Relaxed surfaces of Ta2Ca4O9 (P-3c1)

Miller indices refer to the conventional cell with roughly a = 5.6 Å, c = 15.1 Å. A slab's termination, or an adsorbate's site, needn't be the most stable one. Unless it was free, the lattice is the bulk crystal's, which may come from another functional.

A (0001) slab (8 Ca, 18 O and 4 Ta atoms), relaxed in r2SCAN:
30
Lattice="5.6236 0 0 -2.8118 4.8702 0 0 0 29.0357" pbc="T T F"
Ca 0 3.247 7.843
O 3.949 0.101 8.459
O 0.925 1.399 8.459
O 3.561 3.37 8.459
Ta 0 0 9.354
Ca 2.812 1.623 9.82
O 1.49 0.041 10.843
O 4.843 1.27 10.843
O 2.102 3.559 10.843
Ca 0 3.247 11.672
Ta 0 0 12.374
O 0.657 1.577 13.222
O -1.774 3.513 13.222
O 1.117 4.65 13.222
Ca 2.812 1.623 14.115
Ca 0 3.247 14.921
O 1.694 0.22 15.814
O 4.586 1.357 15.814
O 2.155 3.293 15.814
Ta 0 0 16.662
Ca 2.812 1.623 17.364
O 0.71 1.311 18.192
O -2.032 3.6 18.192
O 1.322 4.83 18.192
Ca 0 3.247 19.216
Ta 0 0 19.682
O -0.75 1.5 20.577
O 1.887 3.471 20.577
O -1.138 4.769 20.577
Ca 2.812 1.623 21.192

A (0001) slab (16 Ca, 36 O and 8 Ta atoms), relaxed in r2SCAN with the first 32 atoms held:
60
Lattice="5.6236 0 0 -2.8118 4.8702 0 0 0 43.7722" pbc="T T F"
Ca 2.812 1.623 14.158
Ca 0 3.247 14.878
O 1.705 0.196 15.83
O 4.601 1.379 15.83
O 2.129 3.296 15.83
Ta 0 0 16.675
Ca 2.812 1.623 17.39
O 4.152 0 18.202
O 0.736 1.274 18.202
O -2.076 3.596 18.202
Ca 0 3.247 19.014
Ta 0 0 19.729
O -0.683 1.575 20.574
O 1.79 3.492 20.574
O -1.107 4.674 20.574
Ca 2.812 1.623 21.526
Ca 0 3.247 22.246
O 3.919 0.196 23.198
O 1.022 1.379 23.198
O 3.495 3.296 23.198
Ta 0 0 24.044
Ca 2.812 1.623 24.758
O 1.471 0 25.57
O -0.736 1.274 25.57
O 2.076 3.596 25.57
Ca 0 3.247 26.382
Ta 0 0 27.097
O 0.683 1.575 27.943
O -1.79 3.492 27.943
O 1.107 4.674 27.943
Ca 2.812 1.623 28.894
Ca 0 3.247 29.615
Ca 0 3.247 7.837
O 3.949 0.101 8.456
O 0.925 1.4 8.456
O 3.562 3.369 8.456
Ta 0 0 9.35
Ca 2.812 1.623 9.821
O 1.489 0.038 10.839
O 4.846 1.271 10.839
O 2.1 3.561 10.839
Ca 0 3.247 11.663
Ta 0 0 12.371
O 0.666 1.575 13.218
O -1.781 3.506 13.218
O 1.115 4.659 13.218
O 1.697 0.211 30.554
O 4.592 1.364 30.554
O 2.146 3.295 30.554
Ta 0 0 31.401
Ca 2.812 1.623 32.11
O 0.712 1.309 32.933
O -2.034 3.599 32.933
O 1.322 4.832 32.933
Ca 0 3.247 33.951
Ta 0 0 34.423
O -0.75 1.501 35.316
O 1.887 3.47 35.316
O -1.137 4.769 35.316
Ca 2.812 1.623 35.935
